Relaxed surfaces of UTe15O48 (R-3)

Miller indices refer to the conventional cell with roughly a = 9.9 Å, c = 26.2 Å. A slab's termination, or an adsorbate's site, needn't be the most stable one. Unless it was free, the lattice is the bulk crystal's, which may come from another functional.

A (02-21) slab (144 O, 45 Te and 3 U atoms), relaxed in r2SCAN with the first 68 atoms held:
192
Lattice="9.9542 0 0 -4.9771 17.8166 0 0 0 28.099" pbc="T T F"
O 6.776 1.562 11.846
O 1.845 1.537 11.881
O 4.325 10.469 11.86
O -0.681 10.527 11.964
O 3.416 3.705 12.316
O 8.335 3.759 12.37
Te 0 4.802 12.397
Te 4.977 4.802 12.397
O 1.62 5.844 12.425
O 0.926 12.589 12.383
O 5.901 12.596 12.378
Te -2.489 13.71 12.397
Te 2.489 13.71 12.397
O -0.924 14.824 12.416
O 4.051 14.831 12.412
O 6.538 5.899 12.479
O -4.296 16.893 12.831
O 3.178 8.041 12.948
O -1.845 8.067 12.913
O 0.652 16.951 12.935
O 4.096 1.306 13.415
O 8.976 1.387 13.382
Te 2.54 2.442 13.445
Te 7.42 2.444 13.434
O 1.551 10.191 13.432
O 6.554 10.211 13.442
O 0.926 3.503 13.472
O 5.841 3.51 13.507
Te -0.006 11.338 13.522
Te 4.977 11.309 13.461
O 3.41 12.417 13.477
O -1.557 12.476 13.546
O -0.643 5.658 13.991
O 4.28 5.657 13.956
O 1.801 14.492 14.018
O -3.125 14.572 13.994
U 0 0 14.524
Te 4.977 0 14.524
O 6.558 1.103 14.533
O 1.659 1.196 14.546
O 0.925 7.788 14.493
O 5.895 7.795 14.454
Te -2.489 8.908 14.524
Te 2.489 8.908 14.524
O 3.318 16.62 14.503
O -1.581 16.713 14.516
O -0.918 10.022 14.594
O 4.052 10.029 14.555
O 3.177 3.325 15.031
O 8.103 3.244 15.055
O 0.697 12.159 15.093
O 5.62 12.158 15.057
O 6.534 5.341 15.503
Te 4.983 6.479 15.526
O -0.864 14.306 15.542
O 1.567 5.4 15.571
Te 0 6.508 15.588
O -1.577 7.606 15.607
O 3.426 7.625 15.616
O 4.052 14.313 15.577
Te -2.443 15.372 15.614
Te 2.437 15.374 15.604
O 0.881 16.511 15.633
O -3.999 16.43 15.667
O 4.325 0.866 16.113
O 6.822 9.75 16.135
O 1.799 9.776 16.1
O 9.273 0.923 16.218
O 7.467 6.019 6.83
O -3.392 15.813 7.743
O 0.681 4.131 7.839
O 2.869 13.031 7.796
O 5.735 3.765 7.893
Te 5.102 14.819 7.91
O 3.9 1.617 8.007
O 2.779 16.57 8.007
O 4.828 6.152 8.071
O -1.618 13.46 8.054
Te 3.033 5.564 8.178
Te 6.729 5.359 8.286
Te 0.055 14.282 8.312
O 3.245 17.683 8.508
O 3.505 0.387 8.575
O 0.456 8.962 8.588
O 5.834 12.998 8.578
O 5.716 8.915 8.716
O -1.356 10.936 8.694
O 8.144 4.172 9.078
O 4.069 10.92 9.109
O 6.464 1.771 9.159
O 1.432 1.979 9.181
Te -0.087 3.259 9.216
O 3.352 3.988 9.174
Te 4.873 2.797 9.346
Te 2.611 12.069 9.303
Te -2.588 12.158 9.256
O 0.766 12.943 9.4
O 2.098 6.374 9.605
O 4.396 15.23 9.674
O -0.642 15.348 9.691
O 6.595 6.283 9.875
O 9.006 1.813 10.117
U -0.114 9.627 10.148
O -4.022 17.329 10.132
O -1.708 8.283 10.162
Te 5.041 9.565 10.229
O 1.668 10.774 10.202
O 0.949 17.308 10.236
Te 7.462 0.637 10.319
Te 2.429 0.735 10.276
O 3.432 8.478 10.264
O 6.485 10.958 10.393
O 4.028 1.79 10.664
O 5.618 3.936 10.717
O 0.637 4.036 10.754
O -1.771 12.95 10.758
O 3.255 13.003 10.785
O -3.416 14.872 11.191
O -0.971 6.055 11.298
O 4.086 6.057 11.272
O 0.95 8.182 11.285
O 1.539 14.974 11.285
Te 5.019 16.05 11.281
O -1.631 17.146 11.271
Te 2.528 7.205 11.362
Te 7.402 7.187 11.394
Te -0.021 16.12 11.367
O 3.469 17.204 11.383
O 5.879 8.325 11.493
O 3.436 11.877 16.51
O 0.91 3.01 16.555
O 5.873 3.057 16.572
Te 2.485 4.075 16.641
Te 7.457 4.086 16.645
O -1.599 11.95 16.635
Te 4.97 12.989 16.63
O -0.954 5.243 16.661
O 4 5.243 16.663
Te -0.011 12.984 16.668
O -3.381 14.041 16.655
O 1.56 14.069 16.698
O 5.56 7.191 17.164
O -1.794 16.187 17.236
O 3.135 16.225 17.2
O 0.594 7.272 17.299
O -0.939 9.482 17.306
O 1.558 0.563 17.419
O 6.573 0.591 17.433
O 3.922 9.25 17.579
Te 5.031 1.737 17.74
O 3.413 2.815 17.719
Te -2.488 10.591 17.703
Te 2.516 10.665 17.724
Te 0.05 1.763 17.804
O 8.417 2.9 17.796
O 0.935 11.783 17.774
O 5.948 11.788 17.796
O 1.81 4.774 18.274
O 6.949 4.955 18.321
O -0.734 13.727 18.332
O 4.245 13.736 18.274
O 0.935 15.918 18.449
O -4.032 15.922 18.478
O 4.081 0.373 18.741
Te -0.14 8.466 18.658
Te -2.557 17.29 18.697
Te 2.418 17.286 18.714
O 9.045 0.386 18.801
O -1.726 7.324 18.78
O 1.497 9.378 18.752
O 6.451 9.434 18.78
U 4.77 8.138 18.892
O 3.311 11.181 19.244
O 5.677 2.454 19.284
O 3.025 6.943 19.259
O 0.754 2.371 19.373
O -1.374 10.976 19.359
O -0.275 5.025 19.613
Te 4.865 14.918 19.593
Te -0.116 14.97 19.612
Te 7.931 5.721 19.749
Te 1.584 5.821 19.799
O 3.296 15.837 19.908
O -1.691 15.888 19.927
O 5.7 7.093 20.048
O -1.075 9.725 19.955
O 0.543 7.434 20.144
O 6.608 0.033 20.239
O 1.655 0.133 20.208
O 5.603 14.119 20.983
O 0.571 14.186 21.033
O 2.045 5.135 21.352

A (02-21) slab (144 O, 45 Te and 3 U atoms), relaxed in r2SCAN with the first 80 atoms held:
192
Lattice="9.9542 0 0 -4.9771 17.8166 0 0 0 28.8964" pbc="T T F"
O -0.864 4.703 12.002
O 4.052 4.71 12.038
O -3.41 13.613 12.032
O 1.557 13.554 11.964
Te 0.006 14.692 11.987
Te 4.977 14.721 12.049
Te 2.437 5.771 12.065
Te 7.511 5.769 12.075
O 5.955 6.827 12.127
O 0.881 6.907 12.094
O -1.551 15.838 12.077
O 3.4 15.819 12.068
O 6.822 0.146 12.596
O 1.799 0.172 12.561
O -0.652 9.079 12.574
O 4.296 9.136 12.679
O 8.393 2.314 13.031
O 3.357 2.369 13.084
Te 0 3.411 13.112
Te 4.977 3.411 13.112
O 6.597 4.454 13.14
O 0.924 11.206 13.093
O 5.903 11.199 13.098
Te -2.489 12.32 13.112
Te 2.489 12.32 13.112
O -0.926 13.44 13.126
O 4.053 13.433 13.131
O 1.561 4.508 13.193
O 0.681 15.503 13.546
O 3.133 6.676 13.628
O -4.325 15.56 13.65
O -1.799 6.651 13.663
Te 2.443 1.054 14.149
O 6.528 8.801 14.147
O 4.096 17.732 14.13
O -0.978 17.813 14.097
Te 7.517 1.052 14.159
O 0.864 2.12 14.222
O 5.903 2.113 14.187
O 1.577 8.821 14.156
Te 0 9.918 14.176
Te 4.971 9.948 14.237
O -1.567 11.026 14.192
O 3.42 11.085 14.26
O -0.697 4.267 14.671
O 4.334 4.268 14.706
O -3.177 13.102 14.733
O 1.852 13.182 14.709
O 0.918 6.405 15.169
O 5.903 6.397 15.208
Te 2.489 7.518 15.239
Te 7.466 7.518 15.239
O -1.659 15.23 15.217
O 3.396 15.323 15.23
U 0 16.426 15.239
Te 4.977 16.426 15.239
O -3.396 17.529 15.248
O -0.925 8.638 15.27
O 4.059 8.631 15.309
O 1.659 17.623 15.261
O 8.154 1.934 15.746
O 3.125 1.854 15.77
O 0.643 10.768 15.772
O 5.674 10.769 15.807
O 1.557 3.951 16.218
Te 0.006 5.088 16.241
O 6.544 4.01 16.286
Te 4.977 5.117 16.303
O -1.551 6.235 16.331
O 3.4 6.215 16.322
O -0.926 12.923 16.292
O 4.113 12.916 16.256
Te -2.54 13.984 16.319
Te 2.534 13.982 16.329
O -4.096 15.12 16.348
O 0.978 15.04 16.381
O 1.845 8.359 16.85
O 6.776 8.385 16.815
O 4.325 17.292 16.828
O -0.681 17.349 16.932
O 1.839 4.687 7.349
O 6.833 4.683 7.318
Te 4.58 6.57 7.615
O 3.066 7.503 7.594
O 5.646 13.579 7.668
O 0.644 13.682 7.748
Te -0.425 6.597 7.82
O -1.98 7.452 7.783
O 1.161 10.838 8.394
O 6.535 9.985 8.465
O 3.913 0.324 8.695
O 0.89 2.808 8.787
O 5.818 2.812 8.809
O 4.103 5.041 8.815
O -1.597 11.899 8.77
O 3.234 12.093 8.823
Te 7.386 4.029 8.886
Te 2.457 4.09 8.919
O -0.888 4.964 8.867
Te 0.102 12.614 9.044
Te 4.905 12.839 9.086
O 5.452 7.304 9.202
O -1.322 16.908 9.262
O 0.534 7.348 9.36
O 3.251 16.522 9.364
O 8.324 2.441 9.489
O 3.776 9.619 9.672
O 1.458 0.465 9.816
O 3.305 2.672 9.818
O 6.462 0.537 9.918
O -0.934 9.484 9.894
Te -2.528 10.564 9.9
Te 2.266 10.679 9.947
Te 4.932 1.59 10.017
Te 0.058 1.695 10.069
O 5.887 11.834 10.266
O -0.631 13.946 10.324
O 4.285 14.03 10.386
O 1.73 4.911 10.451
O 6.804 4.883 10.461
O 0.791 11.788 10.586
O 3.316 6.975 10.926
O -1.599 7.053 10.943
U 4.929 8.242 10.917
O -3.957 15.94 10.903
O 0.927 15.971 10.924
Te 2.525 17.066 10.899
Te -0.038 8.188 10.981
O 1.563 9.228 10.971
Te -2.437 17.148 11.015
O 6.589 9.342 11.13
O 9.039 0.563 11.167
O 3.985 0.582 11.33
O 5.599 2.621 11.489
O 0.739 2.65 11.521
O -1.834 11.507 11.476
O 3.16 11.451 11.509
O -1.599 10.46 16.984
O 3.395 10.455 16.998
O 5.903 1.617 17.225
O 0.902 1.658 17.229
Te 2.477 2.706 17.329
Te -0.059 11.574 17.337
Te 7.47 2.719 17.362
O -0.918 3.842 17.373
O 4.045 3.847 17.407
Te 4.932 11.567 17.369
O 1.519 12.735 17.445
O -3.527 12.82 17.5
O 0.583 5.911 17.908
O 5.756 5.955 17.897
O -1.79 14.74 17.966
O 3.236 14.686 18.007
O -3.413 16.929 18.006
O 1.504 16.907 18.138
O 4.22 8.324 18.313
Te -2.398 9.345 18.301
Te 2.554 9.386 18.336
Te 0.074 0.408 18.425
O 8.39 1.402 18.436
O 0.939 10.387 18.435
Te 5.03 0.474 18.494
O 3.405 1.522 18.505
O -0.939 8.201 18.454
O 5.974 10.43 18.474
O 6.821 3.506 18.95
O 1.841 3.564 18.947
O 3.37 5.933 19.096
O -1.165 11.883 19.053
O 3.854 11.911 19.058
Te 5.073 7 19.312
Te 2.527 15.89 19.278
Te -2.478 15.953 19.25
O 6.622 8.124 19.529
O 1.871 8.275 19.642
O -1.443 10.638 19.627
O 3.513 10.66 19.624
O 4.097 16.806 19.574
O -0.916 16.859 19.626
U 0.118 6.823 19.698
O 0.908 0.791 19.954
O 5.782 0.962 20.03
O -1.486 5.509 19.96
Te 2.842 4.534 20.23
O -3.261 15.097 20.579
O 1.765 15.067 20.64
Te 7.578 3.97 20.72
O 8.984 2.913 20.944
O 1.442 5.372 21.023
O 5.212 6.327 20.961
O 4.012 3.517 21.081
O -0.3 7.617 21.228

A (11-20) slab (144 O, 45 Te and 3 U atoms), relaxed in r2SCAN with the first 88 atoms held:
192
Lattice="10.5034 0 0 1.0697 14.4314 0 0 0 31.1461" pbc="T T F"
O 2.835 1.81 12.545
O 7.99 1.816 12.547
O 3.311 9.01 12.501
O 8.538 9.015 12.494
O 4.702 6.711 12.687
O 10.097 6.768 12.726
O 1.273 4.071 12.779
O 6.529 4.087 12.795
O 1.799 11.286 12.769
O 7.086 11.373 12.789
O 5.351 13.913 12.785
O 10.568 13.977 12.765
O 3.912 4.075 13.42
O 9.157 4.09 13.421
O 7.517 6.733 13.368
O 2.157 6.759 13.42
O 4.418 11.338 13.428
O 9.69 11.292 13.422
O 2.713 13.946 13.465
O 7.952 13.94 13.482
O 5.403 1.771 13.649
O 0.148 1.804 13.694
O 0.672 9.02 13.703
O 5.945 9.138 13.665
Te 0 0 14.346
Te 5.252 0 14.346
Te 0.267 3.608 14.346
Te 0.535 7.216 14.346
U 5.787 7.216 14.346
Te 0.803 10.824 14.346
Te 6.056 10.891 14.34
Te 5.518 3.54 14.352
O 5.628 5.293 15.027
O 10.901 5.411 14.989
O 11.425 12.628 14.998
O 6.17 12.66 15.043
O 3.621 0.492 15.21
O 8.86 0.485 15.227
O 1.883 3.139 15.27
O 7.155 3.093 15.264
O 4.056 7.698 15.324
O 9.416 7.672 15.272
O 2.416 10.341 15.271
O 7.661 10.357 15.272
O 1.005 0.455 15.927
O 6.222 0.519 15.907
O 4.487 3.058 15.903
O 9.774 3.145 15.923
O 5.044 10.345 15.897
O 10.3 10.36 15.913
O 1.477 7.663 15.966
O 6.872 7.72 16.005
O 3.583 12.616 16.145
O 8.739 12.622 16.147
O 3.035 5.417 16.198
O 8.262 5.421 16.191
Te 2.893 3.608 16.835
Te 8.145 3.608 16.835
Te 3.428 10.824 16.835
Te 8.68 10.824 16.835
Te 3.746 14.425 16.789
Te 8.903 14.429 16.783
Te 3.11 7.222 16.88
Te 8.457 7.218 16.886
O 2.752 1.799 17.471
O 8.028 1.794 17.479
O 3.274 9.031 17.524
O 8.621 9.025 17.523
O 6.516 4.07 17.746
O 4.781 6.761 17.742
O 10.488 13.927 17.664
O 5.38 13.984 17.703
O 1.3 4.158 17.766
O 10.068 6.697 17.762
O 1.813 11.302 17.772
O 7.06 11.287 17.756
O 2.8 13.949 18.345
O 3.904 4.076 18.399
O 9.135 4.123 18.405
O 7.43 6.731 18.442
O 4.44 11.306 18.398
O 9.699 11.29 18.397
O 7.944 13.975 18.398
O 2.165 6.724 18.459
O 0.158 1.922 18.642
O 0.686 8.987 18.626
O 5.389 1.804 18.68
O 5.935 9.019 18.671
O 5.802 4.132 7.626
O 6.182 11.393 7.626
O 9.189 0.194 7.717
O 6.417 6.693 7.86
O 6.963 13.872 7.907
O 4.362 4.183 8.01
O 4.764 11.404 8.139
O 11.111 9.416 8.217
O 2.699 14.223 8.317
O 0.186 2.397 8.44
O 1.558 5.046 8.5
O 9.589 5.109 8.641
O 5.371 1.836 8.795
O 5.979 9.075 8.8
U 10.492 0.206 8.966
O 11.121 12.332 9.119
Te 10.866 6.64 9.179
Te 5.287 0.006 9.479
Te 5.521 3.606 9.496
Te 0.359 3.884 9.495
Te 5.839 7.215 9.459
Te 0.846 10.602 9.508
Te 6.057 10.836 9.495
O 4.116 7.614 10.098
O 3.6 0.409 10.222
O 7.203 3.137 10.223
O 5.64 5.378 10.164
O 9.334 7.601 10.184
O 2.576 10.4 10.193
O 7.8 10.409 10.204
O 6.185 12.591 10.209
O 8.742 0.38 10.27
O 1.912 3.066 10.349
O 0.43 5.432 10.686
O 1.634 7.725 10.695
O 1.039 0.371 10.902
O 9.71 3.06 10.874
O 6.215 0.475 11.043
O 4.497 3.069 10.978
O 6.791 7.702 11.001
O 10.334 10.241 11.024
O 5.05 10.279 11.002
O 3.046 5.358 11.168
O 8.23 5.382 11.19
O 3.537 12.588 11.217
O 8.875 12.598 11.229
Te 3.063 7.193 11.749
Te 8.495 7.187 11.798
Te 2.601 0.004 11.863
Te 7.891 0.011 11.879
Te 2.885 3.597 11.882
Te 8.169 3.596 11.854
Te 3.446 10.812 11.908
Te 8.671 10.818 11.89
Te 5.244 0.004 19.291
Te 5.519 3.604 19.294
Te 10.76 3.679 19.309
Te 0.549 7.21 19.336
Te 5.79 7.2 19.323
Te 0.797 10.755 19.32
Te 6.049 10.828 19.317
U 1.086 14.429 19.352
O 5.654 5.386 19.958
O 10.9 5.43 20.023
O 11.392 12.508 20.008
O 6.165 12.644 19.957
O 3.632 0.572 20.142
O 7.12 3.048 20.174
O 9.448 7.749 20.188
O 2.41 10.307 20.25
O 7.65 10.346 20.243
O 1.791 3.024 20.28
O 4.193 7.684 20.254
O 8.835 0.503 20.365
O 3.034 5.311 20.792
O 8.255 5.394 20.826
O 3.521 12.755 20.94
O 6.05 0.447 21.008
O 4.645 3.15 20.961
O 9.811 3.2 20.969
O 1.496 7.628 20.957
O 6.714 7.577 20.987
O 10.318 10.325 20.951
O 5.108 10.439 20.96
O 8.77 12.695 20.981
O 0.955 0.448 21.174
Te 2.72 0.013 21.732
Te 2.938 3.626 21.678
Te 8.076 3.655 21.692
Te 8.483 7.124 21.712
Te 7.714 0.007 21.819
Te 3.168 7.101 21.776
Te 3.417 10.84 21.795
Te 8.665 10.838 21.782
O 2.894 1.802 22.414
O 7.978 1.841 22.427
O 8.425 8.911 22.391
O 3.318 8.988 22.387
O 9.448 6.45 23.047
O 5.102 13.777 22.996
O 7.27 4.316 23.132
O 2.648 4.312 23.294
O 3.64 13.773 23.544
O 8.902 13.786 23.472

A (01-12) slab (96 O, 30 Te and 2 U atoms), relaxed in r2SCAN with the first 56 atoms held:
128
Lattice="9.9542 0 0 0 10.5034 0 0 0 29.8572" pbc="T T F"
O 9.09 2.165 12.63
O 3.318 4.702 12.618
O 9.073 7.43 12.637
O 3.999 7.517 12.639
O 8.393 10.068 12.603
O 4.052 2.157 12.666
O 8.373 4.781 12.667
O 3.357 10.097 12.674
Te 0 0.535 13.122
Te 4.977 0.535 13.122
Te 2.437 3.116 13.12
Te 7.511 3.11 13.129
Te 0 5.787 13.122
U 4.977 5.787 13.122
Te 2.443 8.463 13.115
Te 7.517 8.457 13.124
O 1.561 1.505 13.641
O 6.597 1.477 13.569
O 0.881 4.143 13.607
O 5.955 4.056 13.605
O 1.581 6.792 13.577
O 6.636 6.872 13.626
O 0.864 9.408 13.614
O 5.903 9.416 13.578
O 4.334 0.672 14.926
O 9.257 0.686 14.893
O 3.133 3.311 14.916
O 8.155 3.274 14.938
O 9.303 5.935 14.926
O 3.125 8.538 14.921
O 8.154 8.621 14.932
O 4.296 5.945 15.044
O 0.918 2.439 16.215
O 5.903 2.416 16.248
O 1.557 10.274 16.18
O 6.528 5.044 16.251
O 1.577 5.058 16.267
O 0.924 7.669 16.261
O 5.903 7.661 16.263
O 6.544 10.3 16.266
Te 0.006 0.801 16.662
Te 4.977 0.803 16.73
Te 2.489 3.428 16.73
Te 7.466 3.428 16.73
Te 0 6.054 16.73
Te 2.489 8.68 16.73
Te 7.466 8.68 16.73
Te 4.971 6.056 16.798
O 3.4 1.799 17.192
O 8.403 1.813 17.209
O 4.059 4.418 17.245
O 9.029 4.44 17.212
O 8.387 7.06 17.193
O 4.053 9.69 17.198
O 9.028 9.699 17.197
O 3.42 7.086 17.28
O 9.362 5.497 7.733
O 9.267 0.259 7.752
O 4.042 10.001 7.816
O 3.721 8.655 7.895
O 6.638 4.222 8.753
O 6.248 7.122 8.754
O 5.971 1.733 8.933
O 1.014 1.927 8.912
O 1.693 4.494 9.024
O 1.083 7.173 8.971
O 1.608 9.804 9.049
O 6.652 9.712 9.072
Te 5.02 5.536 9.251
Te 9.946 0.266 9.397
Te 0.022 5.536 9.399
Te 5.005 0.15 9.542
Te 7.482 2.838 9.642
Te 2.552 8.239 9.577
Te 2.445 2.884 9.666
Te 7.516 8.119 9.682
O 3.409 1.245 9.81
O 4.083 3.754 9.802
O 3.505 6.631 9.878
O 9.088 3.815 9.978
O 9.109 9.06 9.989
O 8.396 1.274 10.136
O 8.438 6.538 10.132
O 4.096 9.177 10.351
O 5.579 5.598 11.07
O 0.635 0.39 11.286
O 5.652 0.492 11.324
O 0.658 5.6 11.288
O 1.781 8.293 11.341
O 1.72 2.917 11.378
O 6.761 3.063 11.358
O 6.745 8.266 11.382
O 0.617 0.873 18.445
O 5.726 0.962 18.457
O 0.726 6.179 18.485
O 1.841 3.486 18.557
O 6.79 3.598 18.56
O 5.709 6.166 18.551
O 1.858 8.837 18.601
O 6.771 8.774 18.566
O 9.05 2.808 19.488
O 3.422 5.359 19.528
O 8.976 7.938 19.783
O 8.234 0.112 19.864
O 3.333 0.297 19.906
O 4.054 7.861 19.911
O 4.148 2.818 19.987
O 8.304 5.445 20.032
Te 4.986 1.115 20.15
Te 9.934 6.379 20.179
Te 2.536 3.88 20.332
Te 4.978 6.235 20.324
U 9.848 1.299 20.413
Te 7.496 3.68 20.377
Te 2.545 8.917 20.393
Te 7.394 8.981 20.44
O 0.857 4.803 20.794
O 5.669 9.995 20.838
O 6.473 2.025 20.863
O 5.968 4.678 20.921
O 6.381 7.33 20.961
O 1.31 7.39 21.001
O 1.699 2.4 21.092
O 0.726 10.342 21.14
O 8.413 3.235 21.882
O 3.451 4.53 22.036
O 3.853 5.885 21.984
O 7.994 9.078 22.117

A (11-23) slab (144 O, 45 Te and 3 U atoms), relaxed in r2SCAN with the first 72 atoms held:
192
Lattice="10.5034 0 0 4.7169 16.5834 0 0 0 28.4211" pbc="T T F"
O 6.459 2.477 12.04
O 2.075 5.543 12.023
O 3.545 10.766 12.049
O 8.822 10.761 12.041
O 9.699 13.846 12.042
O 7.291 5.533 12.089
O 4.44 13.839 12.055
O 1.228 2.46 12.162
O 2.713 8.169 12.248
O 7.952 8.156 12.235
Te 6.321 7.165 12.301
Te 11.573 7.165 12.301
O 7.06 14.425 12.318
O 12.316 14.404 12.324
Te 8.68 15.456 12.301
Te 13.932 15.456 12.301
O 5.044 16.508 12.278
O 10.3 16.488 12.285
O 4.691 6.173 12.368
O 9.93 6.16 12.354
O 11.415 11.869 12.44
O 8.203 0.49 12.547
O 5.351 8.796 12.513
O 2.944 0.483 12.56
O 3.821 3.568 12.561
O 9.098 3.563 12.554
O 10.568 8.786 12.58
O 6.184 11.852 12.562
Te 1.339 1.089 13.448
Te 6.589 1.113 13.384
Te 3.74 9.358 13.363
Te 8.897 9.361 13.37
O 4.974 1.742 14.208
O 10.204 1.716 14.247
O 6.472 7.021 14.199
O 11.721 6.966 14.209
O 12.658 9.933 14.199
O 7.263 9.993 14.165
O 8.739 15.293 14.22
O 14.086 15.297 14.215
O 5.557 4.432 14.377
O 10.844 4.376 14.447
O 7.585 2.332 14.486
Te 3.963 3.354 14.467
Te 9.215 3.354 14.467
O 4.699 10.614 14.475
O 9.843 10.555 14.476
Te 6.321 11.646 14.467
U 11.573 11.646 14.467
O 7.944 12.678 14.458
O 13.303 12.736 14.457
O 2.369 2.276 14.556
O 2.952 4.966 14.725
O 8.225 4.992 14.687
O 3.904 7.998 14.714
O 9.06 7.994 14.719
O 10.488 13.359 14.734
O 6.17 16.27 14.734
O 11.425 16.325 14.725
O 5.38 13.299 14.769
Te 6.587 5.619 15.486
Te 11.84 5.595 15.549
Te 8.903 13.934 15.57
Te 14.249 13.93 15.563
O 4.105 3.141 16.372
O 9.332 3.145 16.38
O 4.982 6.225 16.373
O 10.227 6.218 16.386
O 6.459 11.44 16.371
O 7.291 14.496 16.42
O 12.578 14.505 16.354
O 11.731 11.423 16.494
O 3.207 5.863 6.683
O 9.242 5.55 6.78
O 5.284 13.67 7.085
O 9.795 14.263 7.226
O 12.669 13.071 7.407
O 6.71 5.72 7.487
O 4.942 0.462 7.682
O 5.054 8.242 7.742
O 7.4 15.702 7.795
O 12.402 15.953 7.814
O 10.303 7.593 7.927
Te 11.454 14.277 7.852
O 8.14 2.136 8.023
Te 8.503 6.575 8.03
O 6.805 2.439 8.139
Te 3.902 6.739 8.052
O 6.626 10.687 8.146
Te 5.712 15.015 8.137
O 15.018 16.458 8.051
O 2.418 8.103 8.18
O 7.676 8.275 8.161
O 8.008 10.907 8.221
O 0.922 2.907 8.305
O 3.415 10.991 8.28
O 5.631 5.665 8.374
Te 3.814 0.328 9.038
Te 8.652 0.434 9.126
Te 11.364 8.6 9.137
Te 6.153 8.965 9.182
O 2.18 0.899 9.631
O 9.715 9.441 9.693
O 11.207 14.544 9.762
O 3.594 6.415 9.905
O 8.64 6.361 9.899
O 2.797 3.905 10.02
O 10.21 12.096 9.955
O 5.915 14.698 9.966
O 7.098 0.844 10.132
O 9.762 1.536 10.137
O 4.603 1.776 10.083
U 1.036 2.699 10.073
O 7.907 3.752 10.14
O 4.55 9.364 10.089
Te 3.432 10.964 10.058
O 5.039 12.102 10.11
Te 6.324 2.64 10.162
O 12.236 9.887 10.208
Te 8.646 11.001 10.16
O 10.417 4.488 10.31
O 12.885 12.589 10.328
O 8.703 15.559 10.35
O 13.769 15.567 10.346
O 11.376 7.243 10.405
O 6.211 7.405 10.361
O 7.647 12.652 10.357
O 5.39 4.305 10.468
O 7.149 9.866 10.518
Te 11.306 13.236 11.148
Te 3.741 4.952 11.221
Te 8.907 4.963 11.246
Te 6.044 13.207 11.241
O 3.242 0.542 16.51
O 10.814 8.893 16.506
O 8.472 0.612 16.597
O 2.328 6.863 16.605
Te 3.983 7.865 16.616
Te 9.21 7.88 16.559
O 5.544 8.948 16.583
Te 6.341 16.173 16.604
Te 11.592 16.162 16.627
O 7.619 6.802 16.663
O 4.727 15.086 16.734
O 9.917 15.173 16.654
O 0.658 1.207 16.803
O 1.414 4.188 16.826
O 8.234 9.509 16.775
O 9.026 12.485 16.817
O 5.939 1.226 16.869
O 6.748 4.417 16.944
O 2.974 9.475 16.926
O 3.812 12.537 16.902
Te 4.258 1.657 17.738
Te 9.574 1.747 17.769
Te 11.816 9.902 17.831
Te 6.662 10.038 17.768
O 10.983 13.313 18.216
O 3.363 5.063 18.282
O 2.62 2.347 18.504
O 4.101 7.609 18.529
O 9.168 7.848 18.508
O 11.758 15.827 18.545
O 6.372 16.021 18.542
O 8.003 2.737 18.648
O 10.204 10.648 18.613
Te 1.75 3.994 18.704
Te 3.878 12.258 18.722
Te 9.327 12.316 18.695
O 5.296 3.062 18.792
O 10.566 3.15 18.849
O 5.011 10.786 18.788
O 11.389 5.877 18.857
O 7.668 11.413 18.876
O 8.262 14.042 18.882
U 6.853 4.24 18.98
O 12.849 11.185 18.991
O 4.412 0.469 19.074
O 9.611 0.615 19.145
O 11.814 8.58 19.094
O 6.705 8.867 19.117
O 5.461 13.363 19.155
O 8.573 5.408 19.583
O 13.425 13.649 19.645
Te 3.682 6.189 19.747
Te 9.976 6.687 19.7
Te 11.519 14.305 19.702
Te 6.732 14.637 19.726
O 5.54 5.568 19.852
O 2.265 4.365 20.45
O 9.935 12.802 20.415
O 10.122 7.17 21.391
